Relaxed crystal structures

Li2TiMoO6 (R3), relaxed in r2SCAN+rVV10:
{"group": "R3", "cell": {"a": 5.029, "c": 13.553}, "sites": [["Mo", "3a", 0, 0, 0], ["Ti", "3a", 0, 0, 0.5044], ["Li", "3a", 0, 0, 0.2768], ["Li", "3a", 0, 0, 0.7894], ["O", "9b", 0.0429, 0.3347, 0.0623], ["O", "9b", 0.3207, 0.2848, 0.8975]]}

Li2PbMoO6 (R3), relaxed in r2SCAN+rVV10:
{"group": "R3", "cell": {"a": 5.186, "c": 13.859}, "sites": [["Mo", "3a", 0, 0, 0], ["Pb", "3a", 0, 0, 0.5068], ["Li", "3a", 0, 0, 0.2811], ["Li", "3a", 0, 0, 0.7939], ["O", "9b", 0.025, 0.3234, 0.0609], ["O", "9b", 0.2826, 0.2944, 0.9008]]}

Hg3MoO6 (R-3), relaxed in r2SCAN+rVV10:
{"group": "R-3", "cell": {"a": 6.728, "c": 10.643}, "sites": [["Mo", "3a", 0, 0, 0], ["Hg", "9e", 0.5, 0, 0], ["O", "18f", 0.2162, 0.9586, 0.0988]]}

Hg3MoO6 (C2), relaxed in r2SCAN+rVV10:
{"group": "C2", "cell": {"a": 12.65, "b": 6.946, "c": 5.813, "beta": 143.48}, "sites": [["Mo", "2a", 0, 0.986, 0], ["Hg", "2a", 0, 0.4751, 0], ["Hg", "4c", 0.2474, 0.1911, 0.0098], ["O", "4c", 0.3701, -0.053, 0.0933], ["O", "4c", 0.1901, 0.1361, 0.3618], ["O", "4c", -0.0147, 0.8432, 0.2235]]}

Li2GeMoO6 (R3), relaxed in r2SCAN+rVV10:
{"group": "R3", "cell": {"a": 4.997, "c": 13.945}, "sites": [["Mo", "3a", 0, 0, 0.152], ["Ge", "3a", 0, 0, 0.8616], ["Li", "3a", 0, 0, 0.3559], ["Li", "3a", 0, 0, 0.6396], ["O", "9b", 0.3185, 0.0342, 0.2505], ["O", "9b", 0.685, 0.9735, 0.7648]]}

MgBe2MoO6 (R-3), relaxed in r2SCAN+rVV10:
{"group": "R-3", "cell": {"a": 4.809, "c": 14.017}, "sites": [["Mg", "3a", 0, 0, 0], ["Mo", "3b", 0, 0, 0.5], ["Be", "6c", 0, 0, 0.2491], ["O", "18f", 0.3116, 0.9788, 0.2464]]}

Li2ZrMoO6 (R3), relaxed in r2SCAN+rVV10:
{"group": "R3", "cell": {"a": 5.145, "c": 13.855}, "sites": [["Mo", "3a", 0, 0, 0], ["Zr", "3a", 0, 0, 0.5047], ["Li", "3a", 0, 0, 0.2791], ["Li", "3a", 0, 0, 0.7929], ["O", "9b", 0.0344, 0.3262, 0.0635], ["O", "9b", 0.3013, 0.2876, 0.9027]]}
